Relaxed point defects in InGaAuAgO4 (Pmma)

Each is one defect in a periodic cell, named by the atoms that it adds and removes. Nearby atoms may have rearranged, and its site needn't be the most stable one. Unless it was free, the lattice is the bulk crystal's, which may come from another functional.

In in place of one Au atom (Ag12Au11Ga12In13O48, charge +1, atomic moments summing to 0.8 μB), loosely relaxed in r2SCAN:
96
Lattice="0 0 10.8967 0 -9.485 5.4484 12.4233 0 0" pbc="T T T"
O 7.209 -1.589 1.029
Ag 9.319 -1.593 0.952
O 11.429 -1.587 1.034
O 1.068 -3.141 1.926
Au 3.108 -3.103 1.885
O 5.148 -3.144 1.918
O 1.044 0.001 1.924
O 5.171 -0.001 1.917
Ga 6.234 -1.584 2.713
Ga 12.402 -1.581 2.718
O 7.264 -3.164 3.507
Au 9.318 -3.174 3.544
O 11.373 -3.162 3.513
O 7.274 -0.007 3.521
O 11.362 -0.005 3.526
Au 9.318 -0.013 3.565
O 1.008 -4.742 4.394
Ag 3.108 -4.749 4.444
O 5.208 -4.745 4.388
O 1.001 -1.579 4.399
O 5.21 -1.582 4.393
Ag 3.106 -1.638 4.567
In 0.006 -6.326 5.441
In 6.21 -6.331 5.435
In 6.222 -3.167 5.437
In 12.416 -3.166 5.443
In 6.226 -0.005 5.444
In 12.409 -0.001 5.45
Ag 9.32 -7.896 6.393
Ag 9.319 -4.753 6.399
Ag 9.319 -1.591 6.42
O 7.213 -7.904 6.474
O 11.427 -7.901 6.479
O 7.197 -4.755 6.482
O 11.441 -4.751 6.489
O 7.202 -1.59 6.489
O 11.436 -1.588 6.495
Au 3.108 -3.202 7.309
Au 3.107 -0.015 7.324
Au 3.107 -6.399 7.353
O 1.067 -6.346 7.376
O 5.147 -6.35 7.369
O 1.069 -3.172 7.365
O 5.148 -3.174 7.359
O 1.063 -0.002 7.369
O 5.151 -0.005 7.364
In 3.108 -9.297 7.807
Ga 6.253 -7.913 8.163
Ga 12.385 -7.91 8.169
Ga 6.215 -4.748 8.16
Ga 12.422 -4.745 8.167
Ga 6.218 -1.587 8.165
Ga 12.422 -1.585 8.171
O 7.267 -6.332 8.951
Au 9.318 -6.326 8.991
O 11.368 -6.329 8.957
O 7.264 -3.172 8.955
Au 9.319 -3.176 8.99
O 11.375 -3.169 8.961
O 7.265 -0.004 8.958
Au 9.319 -0.009 8.992
O 11.374 -0.002 8.964
O 0.992 -7.91 9.848
O 5.218 -7.913 9.842
O 5.212 -4.752 9.836
O 1 -4.75 9.843
O 1.006 -1.581 9.842
Ag 3.108 -1.607 9.85
O 5.211 -1.584 9.837
Ag 3.106 -4.727 9.913
Ag 3.105 -7.815 10.205
In 6.228 -6.326 10.884
In 12.407 -6.325 10.89
In 0.007 -3.162 10.89
In 6.21 -3.167 10.883
In 6.227 -0.004 10.884
In 12.412 -0.004 10.89
O 7.202 -7.905 11.94
Ag 9.318 -7.901 11.871
O 11.433 -7.902 11.947
O 7.2 -4.741 11.933
Ag 9.32 -4.734 11.858
O 11.44 -4.738 11.939
O 1.066 -6.318 12.816
Au 3.106 -6.297 12.772
O 5.147 -6.321 12.809
Ga 0 -7.904 13.619
Ga 6.214 -7.907 13.613
Ga 0.001 -4.741 13.615
Ga 6.212 -4.744 13.606
O 7.261 -6.324 14.405
Au 9.318 -6.326 14.441
O 11.376 -6.322 14.411
O 1.01 -7.91 15.295
Ag 3.107 -7.913 15.304
O 5.203 -7.912 15.288
